Relaxed crystal structures

Ca3La2Ge3 (Cmcm), relaxed in r2SCAN:
{"group": "Cmcm", "cell": {"a": 15.25, "b": 9.127, "c": 6.701}, "sites": [["Ca", "8e", 0.3411, 0, 0], ["Ca", "4c", 0, 0.2741, 0.25], ["La", "8g", 0.1446, 0.853, 0.25], ["Ge", "4c", 0, 0.6252, 0.25], ["Ge", "8g", 0.3153, 0.6778, 0.25]]}

Sr3Al2Ge3 (P-62m), relaxed in r2SCAN:
{"group": "P-62m", "cell": {"a": 7.687, "c": 4.333}, "sites": [["Sr", "3f", 0.6924, 0, 0], ["Ge", "3g", 0.352, 0, 0.5], ["Al", "2d", "1/3", "2/3", 0.5]]}

Ba3Al2Ge3 (Cmcm), relaxed in r2SCAN:
{"group": "Cmcm", "cell": {"a": 13.663, "b": 7.979, "c": 9.379}, "sites": [["Ba", "4a", 0, 0, 0], ["Ba", "8e", 0.3507, 0, 0], ["Ge", "4c", 0, 0.6962, 0.25], ["Ge", "8g", 0.1787, 0.1549, 0.25], ["Al", "8g", 0.3298, 0.3371, 0.25]]}

Ba3Al2Ge3 (Fdd2), relaxed in r2SCAN:
{"group": "Fdd2", "cell": {"a": 6.647, "b": 20.19, "c": 15.348}, "sites": [["Ba", "8a", 0, 0, 0.576], ["Ba", "16b", 0.048, 0.1673, 0.0891], ["Al", "16b", -0.0412, 0.333, -0.0009], ["Ge", "8a", 0, 0, 0.1677], ["Ge", "16b", 0.306, 0.0949, 0.9124]]}
